Relaxed surfaces of Zr4O (R-3)

Miller indices refer to the conventional cell with roughly a = 5.7 Å, c = 31.1 Å. A slab's termination, or an adsorbate's site, needn't be the most stable one. Unless it was free, the lattice is the bulk crystal's, which may come from another functional.

A (0001) slab (3 O and 12 Zr atoms), relaxed in RPBE with the first 8 atoms held:
15
Lattice="5.6893 0 0 -2.8446 4.9271 0 0 0 24.1552" pbc="T T F"
Zr 1.909 0.007 6.334
Zr 4.728 1.65 6.334
Zr 1.896 3.27 6.334
O 2.845 1.642 7.601
Zr 3.823 0.035 8.849
Zr 0.963 1.599 8.849
Zr 3.748 3.293 8.849
O 0 0 10.172
Zr 1.877 0.011 11.541
Zr 4.741 1.62 11.541
Zr 1.916 3.296 11.541
Zr 3.771 0.043 14.048
Zr 0.996 1.64 14.048
Zr 3.767 3.245 14.048
O 2.845 1.642 15.031

A (0001) slab with H added as an adsorbate (1 H, 9 O and 36 Zr atoms), relaxed in RPBE with the first 21 atoms held:
46
Lattice="0 9.8541 0 -8.5339 4.9271 0 0 0 24.1552" pbc="T T F"
O -2.845 1.642 6.656
O -5.689 6.569 6.656
O 0 6.569 6.656
Zr -1.926 3.246 7.639
Zr -4.76 4.972 7.639
Zr -7.538 6.564 7.639
Zr -1.848 6.564 7.639
Zr -4.77 8.173 7.639
Zr -7.605 9.899 7.639
Zr -1.915 9.899 7.639
Zr -4.693 11.491 7.639
Zr -7.615 13.1 7.639
Zr -0.935 1.629 10.151
Zr -3.788 3.303 10.151
Zr -6.655 4.922 10.151
Zr -0.966 4.922 10.151
Zr -3.78 6.556 10.151
Zr -6.633 8.23 10.151
Zr -0.943 8.23 10.151
Zr -3.811 9.85 10.151
Zr -6.624 11.483 10.151
O -2.844 4.929 11.505
O 0.001 9.849 11.509
O -5.685 9.858 11.513
Zr -1.946 3.286 12.819
Zr -4.703 4.967 12.835
Zr -7.569 6.519 12.834
Zr -4.789 8.224 12.837
Zr -1.886 6.508 12.865
Zr -7.544 9.89 12.858
Zr -1.847 9.892 12.864
Zr -4.734 11.454 12.862
Zr -7.637 13.155 12.854
O -2.84 1.645 14.119
O -5.687 6.569 14.083
O -0.001 6.564 14.111
Zr -3.761 3.322 15.333
Zr -6.633 4.925 15.35
Zr -3.797 9.826 15.319
Zr -0.93 1.682 15.355
Zr -0.953 4.87 15.366
Zr -3.819 6.593 15.363
Zr -6.625 8.191 15.359
Zr -0.954 8.178 15.374
Zr -6.663 11.503 15.374
H -1.922 3.248 16.384

A (0001) slab with H added as an adsorbate (1 H, 9 O and 36 Zr atoms), relaxed in RPBE with the first 21 atoms held:
46
Lattice="0 9.8541 0 -8.5339 4.9271 0 0 0 24.1552" pbc="T T F"
O -2.845 1.642 6.656
O -5.689 6.569 6.656
O 0 6.569 6.656
Zr -1.926 3.246 7.639
Zr -4.76 4.972 7.639
Zr -7.538 6.564 7.639
Zr -1.848 6.564 7.639
Zr -4.77 8.173 7.639
Zr -7.605 9.899 7.639
Zr -1.915 9.899 7.639
Zr -4.693 11.491 7.639
Zr -7.615 13.1 7.639
Zr -0.935 1.629 10.151
Zr -3.788 3.303 10.151
Zr -6.655 4.922 10.151
Zr -0.966 4.922 10.151
Zr -3.78 6.556 10.151
Zr -6.633 8.23 10.151
Zr -0.943 8.23 10.151
Zr -3.811 9.85 10.151
Zr -6.624 11.483 10.151
O -2.849 4.929 11.509
O 0.001 9.849 11.509
O -5.686 9.857 11.509
Zr -1.943 3.306 12.848
Zr -4.712 4.969 12.843
Zr -7.581 6.519 12.848
Zr -7.544 9.884 12.848
Zr -4.719 11.45 12.843
Zr -7.637 13.143 12.843
Zr -1.894 6.516 12.854
Zr -4.789 8.237 12.854
Zr -1.851 9.883 12.854
O -2.835 1.639 14.098
O -5.692 6.579 14.098
O -0.008 6.562 14.098
Zr -3.81 3.291 15.342
Zr -6.635 4.91 15.342
Zr -6.624 11.508 15.342
Zr -0.984 1.692 15.376
Zr -0.888 4.934 15.375
Zr -3.803 6.577 15.36
Zr -6.663 8.156 15.376
Zr -0.95 8.199 15.361
Zr -3.781 9.859 15.36
H 0 3.285 16.41

A (0001) slab with H added as an adsorbate (1 H, 9 O and 36 Zr atoms), relaxed in RPBE with the first 21 atoms held:
46
Lattice="0 9.8541 0 -8.5339 4.9271 0 0 0 24.1552" pbc="T T F"
O -2.845 1.642 6.656
O -5.689 6.569 6.656
O 0 6.569 6.656
Zr -1.926 3.246 7.639
Zr -4.76 4.972 7.639
Zr -7.538 6.564 7.639
Zr -1.848 6.564 7.639
Zr -4.77 8.173 7.639
Zr -7.605 9.899 7.639
Zr -1.915 9.899 7.639
Zr -4.693 11.491 7.639
Zr -7.615 13.1 7.639
Zr -0.935 1.629 10.151
Zr -3.788 3.303 10.151
Zr -6.655 4.922 10.151
Zr -0.966 4.922 10.151
Zr -3.78 6.556 10.151
Zr -6.633 8.23 10.151
Zr -0.943 8.23 10.151
Zr -3.811 9.85 10.151
Zr -6.624 11.483 10.151
O -0.002 0.001 11.509
O -2.844 4.925 11.509
O -5.688 9.856 11.509
Zr -1.944 3.3 12.847
Zr -1.883 6.519 12.839
Zr -7.549 9.891 12.838
Zr -1.86 9.887 12.848
Zr -4.731 11.448 12.848
Zr -7.635 13.152 12.838
Zr -4.696 4.959 12.854
Zr -7.58 6.514 12.854
Zr -4.792 8.234 12.853
O -2.844 1.642 14.089
O -5.689 6.57 14.056
O 0 6.569 14.085
Zr -0.965 1.654 15.359
Zr -3.794 3.265 15.359
Zr -6.605 4.947 15.376
Zr -0.944 4.937 15.353
Zr -3.828 6.588 15.377
Zr -6.637 8.173 15.376
Zr -0.941 8.203 15.353
Zr -3.775 9.862 15.358
Zr -6.649 11.496 15.354
H -5.69 6.569 16.523
